Relaxed crystal structures

YNiWO6 (Pna21), relaxed in r2SCAN+U:
{"group": "Pna2_1", "cell": {"a": 10.964, "b": 5.145, "c": 7.193}, "sites": [["Y", "4a", 0.0418, 0.4574, 0.25], ["Ni", "4a", 0.1334, 0.9562, 1.0003], ["W", "4a", 0.3515, 0.4587, 0.0071], ["O", "4a", 0.967, 0.7584, 0.0438], ["O", "4a", 0.524, 0.2671, 0.9624], ["O", "4a", 0.2105, 0.6279, 0.064], ["O", "4a", 0.2995, 0.1346, 0.937], ["O", "4a", 0.1444, 0.0695, 0.2525], ["O", "4a", 0.1201, 0.8375, 0.7546]]}

YCuWO6 (Pna21), relaxed in r2SCAN+U:
{"group": "Pna2_1", "cell": {"a": 10.888, "b": 5.157, "c": 7.299}, "sites": [["Y", "4a", 0.0441, 0.4528, 0.25], ["Cu", "4a", 0.1324, 0.9529, 0.998], ["W", "4a", 0.3512, 0.4438, 0.006], ["O", "4a", 0.9728, 0.7692, 0.0433], ["O", "4a", 0.5211, 0.255, 0.9624], ["O", "4a", 0.2119, 0.6141, 0.0676], ["O", "4a", 0.2929, 0.1212, 0.9385], ["O", "4a", 0.1445, 0.0611, 0.2589], ["O", "4a", 0.1186, 0.8288, 0.7496]]}

MnW3O12 (P-1), relaxed in r2SCAN+U:
{"group": "P-1", "cell": {"a": 7.26, "b": 7.483, "c": 7.502, "alpha": 91.13, "beta": 91.68, "gamma": 89.04}, "sites": [["Mn", "2i", 0.2493, 0.0138, 0.2613], ["W", "2i", 0.2455, 0.0335, 0.7735], ["W", "2i", 0.2509, 0.5305, 0.2181], ["W", "2i", 0.2475, 0.5329, 0.7237], ["O", "2i", -0.0036, 0.0382, 0.2718], ["O", "2i", 1.0056, 0.4558, 0.2096], ["O", "2i", 0.2738, 0.2532, 0.308], ["O", "2i", 0.2099, 0.2653, 0.7158], ["O", "2i", 0.2435, 0.0566, 0.0103], ["O", "2i", 0.2979, 0.4705, 0.9939], ["O", "2i", 0.4975, 0.5247, 0.3012], ["O", "2i", 0.5016, 0.9734, 0.2604], ["O", "2i", 0.2169, 0.7634, 0.1988], ["O", "2i", 0.2867, 0.7581, 0.7922], ["O", "2i", 0.2016, 0.5583, 0.4929], ["O", "2i", 0.2561, 0.9573, 0.4982]]}

GeW9O30 (P-1), relaxed in r2SCAN+U:
{"group": "P-1", "cell": {"a": 11.696, "b": 11.96, "c": 7.586, "alpha": 89.2, "beta": 90.52, "gamma": 89.92}, "sites": [["Ge", "2i", 0.7472, 0.7482, 0.253], ["W", "2i", 0.1604, 0.9624, 0.2692], ["W", "2i", 0.4636, 0.8596, 0.2276], ["W", "2i", 0.0459, 0.6679, 0.2279], ["W", "2i", 0.3456, 0.5652, 0.2733], ["W", "2i", 0.6508, 0.4657, 0.2267], ["W", "2i", 0.9493, 0.365, 0.2741], ["W", "2i", 0.2572, 0.2644, 0.2271], ["W", "2i", 0.5553, 0.1618, 0.2743], ["W", "2i", 0.8606, 0.0608, 0.2288], ["O", "2i", 0.7673, 0.7657, 0.5012], ["O", "2i", 0.7879, 0.9008, 0.2145], ["O", "2i", 0.3057, 0.9139, 0.2162], ["O", "2i", 0.9003, 0.7227, 0.2298], ["O", "2i", 0.5049, 0.5165, 0.2187], ["O", "2i", 0.1082, 0.3149, 0.2355], ["O", "2i", 0.7032, 0.1056, 0.2195], ["O", "2i", 0.599, 0.7872, 0.2843], ["O", "2i", 0.1913, 0.585, 0.2765], ["O", "2i", 0.7942, 0.3828, 0.2793], ["O", "2i", 0.394, 0.1839, 0.2855], ["O", "2i", 0.9929, 0.9795, 0.2802], ["O", "2i", 0.1843, 0.1069, 0.2177], ["O", "2i", 0.3859, 0.7068, 0.2205], ["O", "2i", 0.9823, 0.5076, 0.2199], ["O", "2i", 0.5874, 0.3049, 0.2209], ["O", "2i", 0.5134, 0.997, 0.2802], ["O", "2i", 0.117, 0.7952, 0.2795], ["O", "2i", 0.7191, 0.5964, 0.2794], ["O", "2i", 0.3204, 0.3978, 0.2745], ["O", "2i", 0.917, 0.1954, 0.2812], ["O", "2i", 0.1757, 0.9632, 0.502], ["O", "2i", 0.3729, 0.5637, 0.5044], ["O", "2i", 0.9736, 0.3657, 0.506], ["O", "2i", 0.5767, 0.1637, 0.5057], ["O", "2i", 0.4791, 0.8623, 0.9953], ["O", "2i", 0.0658, 0.6657, 0.9948], ["O", "2i", 0.6752, 0.462, 0.9962], ["O", "2i", 0.2757, 0.2655, 0.9933], ["O", "2i", 0.8778, 0.0653, 0.996]]}

HfW7O24 (P-1), relaxed in r2SCAN+U:
{"group": "P-1", "cell": {"a": 7.517, "b": 15.398, "c": 7.802, "alpha": 90.25, "beta": 89.97, "gamma": 90.3}, "sites": [["Hf", "2i", 0.2521, 0.2539, 0.2526], ["W", "2i", 0.256, 0.7601, 0.2829], ["W", "2i", 0.2452, 0.2683, 0.7652], ["W", "2i", 0.2525, 0.7675, 0.78], ["W", "2i", 0.2509, 0.5137, 0.2172], ["W", "2i", 0.2546, 0.0063, 0.2177], ["W", "2i", 0.2496, 0.5178, 0.7223], ["W", "2i", 0.2452, 0.0169, 0.7243], ["O", "2i", 0.2386, 0.2343, 0.517], ["O", "2i", 0.2481, 0.3896, 0.2877], ["O", "2i", 0.9873, 0.2566, 0.2464], ["O", "2i", -0.001, 0.7467, 0.2424], ["O", "2i", 1.0024, 0.4989, 0.2498], ["O", "2i", 1.0021, 0.9973, 0.2568], ["O", "2i", 0.2479, 0.876, 0.2804], ["O", "2i", 0.25, 0.3823, 0.7236], ["O", "2i", 0.2518, 0.8804, 0.7298], ["O", "2i", 0.273, 0.2711, -0.0072], ["O", "2i", 0.2689, 0.7696, 0.0072], ["O", "2i", 0.2523, 0.4943, 0.9947], ["O", "2i", 0.2441, 0.9872, 0.9952], ["O", "2i", 0.4975, 0.4977, 0.2541], ["O", "2i", 0.4997, -0.0046, 0.2444], ["O", "2i", 0.5047, 0.7497, 0.2774], ["O", "2i", 0.515, 0.2577, 0.2811], ["O", "2i", 0.2535, 0.6311, 0.2205], ["O", "2i", 0.2532, 0.1222, 0.2137], ["O", "2i", 0.2504, 0.6283, 0.7813], ["O", "2i", 0.2478, 0.1287, 0.7811], ["O", "2i", 0.248, 0.5263, 0.4985], ["O", "2i", 0.2558, 0.0192, 0.4987], ["O", "2i", 0.2338, 0.7423, 0.5028]]}

WPoO6 (R-3), relaxed in r2SCAN+U:
{"group": "R-3", "cell": {"a": 5.132, "c": 13.582}, "sites": [["Po", "3a", 0, 0, 0], ["W", "3b", 0, 0, 0.5], ["O", "18f", 0.619, -0.0119, 0.2465]]}

W4PoO15 (P-1), relaxed in r2SCAN+U:
{"group": "P-1", "cell": {"a": 11.635, "b": 11.824, "c": 7.584, "alpha": 87.74, "beta": 91.1, "gamma": 91.54}, "sites": [["Po", "2i", 0.444, 0.8504, 0.2499], ["Po", "2i", 0.942, 0.3466, 0.25], ["W", "2i", 0.1444, 0.9474, 0.2849], ["W", "2i", 0.7515, 0.7483, 0.2838], ["W", "2i", 0.0453, 0.6498, 0.2491], ["W", "2i", 0.3451, 0.5464, 0.2829], ["W", "2i", 0.646, 0.4547, 0.2171], ["W", "2i", 0.2444, 0.2495, 0.216], ["W", "2i", 0.5409, 0.1536, 0.2515], ["W", "2i", 0.8424, 0.0514, 0.2155], ["O", "2i", 0.3024, 0.9386, 0.1975], ["O", "2i", 0.5939, 0.7671, 0.3032], ["O", "2i", 0.9088, 0.7279, 0.2128], ["O", "2i", 0.1891, 0.5713, 0.2972], ["O", "2i", 0.5072, 0.5239, 0.209], ["O", "2i", 0.7779, 0.3687, 0.3074], ["O", "2i", 0.1128, 0.3355, 0.1938], ["O", "2i", 0.3896, 0.1777, 0.2926], ["O", "2i", 0.7093, 0.1262, 0.2005], ["O", "2i", 0.992, 0.9745, 0.2893], ["O", "2i", 0.1739, 0.1108, 0.2131], ["O", "2i", 0.5342, 0.9946, 0.3053], ["O", "2i", 0.7758, 0.9061, 0.2145], ["O", "2i", 0.1266, 0.7912, 0.2986], ["O", "2i", 0.3662, 0.7012, 0.195], ["O", "2i", 0.7268, 0.5913, 0.2872], ["O", "2i", 0.9659, 0.5161, 0.1937], ["O", "2i", 0.325, 0.3906, 0.2878], ["O", "2i", 0.5738, 0.3096, 0.2031], ["O", "2i", 0.9338, 0.1787, 0.3008], ["O", "2i", 0.1834, 0.9681, 0.5073], ["O", "2i", 0.7879, 0.7619, 0.5086], ["O", "2i", 0.3856, 0.5645, 0.5046], ["O", "2i", 0.9885, 0.3707, 0.5076], ["O", "2i", 0.5926, 0.1745, 0.487], ["O", "2i", 0.4904, 0.8691, 0.9901], ["O", "2i", 0.0941, 0.6751, 0.0135], ["O", "2i", 0.6857, 0.47, 0.995], ["O", "2i", 0.2833, 0.2639, 0.9928], ["O", "2i", 0.8834, 0.0637, 0.993]]}

W7PoO24 (P1), relaxed in r2SCAN+U:
{"group": "P1", "cell": {"a": 7.452, "b": 14.81, "c": 7.66, "alpha": 91.42, "beta": 91.42, "gamma": 88.64}, "sites": [["Po", "1a", 0.2502, 0.2547, 0.255], ["Po", "1a", 0.2527, 0.2505, 0.7547], ["W", "1a", 0.2397, 0.7526, 0.2841], ["W", "1a", 0.2618, 0.7536, 0.7839], ["W", "1a", 0.2375, 0.5022, 0.2144], ["W", "1a", 0.2342, -0.0025, 0.2185], ["W", "1a", 0.2641, 0.5035, 0.7147], ["W", "1a", 0.2597, -0.0013, 0.7201], ["W", "1a", 0.7396, 0.7406, 0.2199], ["W", "1a", 0.7595, 0.7431, 0.7178], ["W", "1a", 0.7438, 0.2437, 0.7149], ["W", "1a", 0.7569, 0.241, 0.2185], ["W", "1a", 0.7678, 0.4954, 0.7798], ["W", "1a", 0.7612, 0.9955, 0.7843], ["W", "1a", 0.7365, 0.4931, 0.2775], ["W", "1a", 0.7332, 0.9934, 0.2817], ["O", "1a", 0.3184, 0.217, 0.5023], ["O", "1a", 0.1824, 0.2862, 0.0023], ["O", "1a", 0.3116, 0.3848, 0.3037], ["O", "1a", 0.1981, 0.122, 0.2008], ["O", "1a", 0.9875, 0.2759, 0.3108], ["O", "1a", 0.5079, 0.2255, 0.1888], ["O", "1a", 0.1976, 0.3805, 0.6916], ["O", "1a", 0.2946, 0.1189, 0.8121], ["O", "1a", 0.9912, 0.223, 0.6952], ["O", "1a", 0.5142, 0.2787, 0.807], ["O", "1a", 0.2832, 0.7312, 0.5062], ["O", "1a", 0.2906, 0.8755, 0.2919], ["O", "1a", 0.9986, 0.7688, 0.2845], ["O", "1a", 1.0012, 0.4795, 0.2152], ["O", "1a", 0.9963, 0.9771, 0.2204], ["O", "1a", 0.2073, 0.8744, 0.7134], ["O", "1a", 0.2183, 0.7717, 0.0069], ["O", "1a", 0.2823, 0.4818, 0.9919], ["O", "1a", 0.2795, 0.9752, 0.9971], ["O", "1a", 0.5008, 0.5227, 0.2809], ["O", "1a", 0.4943, 0.0196, 0.2852], ["O", "1a", 0.4982, 0.7299, 0.2163], ["O", "1a", 0.2145, 0.6271, 0.2097], ["O", "1a", 0.2866, 0.6266, 0.7889], ["O", "1a", 0.2195, 0.5267, 0.4938], ["O", "1a", 0.2141, 0.0203, 0.4987], ["O", "1a", 0.7171, 0.7639, 0.4945], ["O", "1a", 0.6972, 0.2629, 0.4932], ["O", "1a", 0.7101, 0.6229, 0.7171], ["O", "1a", 0.7014, 0.1228, 0.7205], ["O", "1a", 0.0016, 0.7306, 0.718], ["O", "1a", 0.003, 0.5213, 0.7821], ["O", "1a", -0.0016, 0.0186, 0.7852], ["O", "1a", 0.7937, 0.6232, 0.277], ["O", "1a", 0.7919, 0.1222, 0.2794], ["O", "1a", 0.7814, 0.7319, 0.9944], ["O", "1a", 0.8039, 0.2309, 0.9961], ["O", "1a", 0.7209, 0.5134, 0.0031], ["O", "1a", 0.7151, 0.0144, 0.0074], ["O", "1a", 0.503, 0.4818, 0.7141], ["O", "1a", 0.4995, 0.9782, 0.7153], ["O", "1a", 0.5016, 0.7699, 0.7839], ["O", "1a", 0.7947, 0.3726, 0.777], ["O", "1a", 0.7857, 0.8729, 0.7838], ["O", "1a", 0.7105, 0.3734, 0.2183], ["O", "1a", 0.7112, 0.8733, 0.2222], ["O", "1a", 0.7836, 0.4824, 0.5032], ["O", "1a", 0.7792, 0.9829, 0.5072]]}
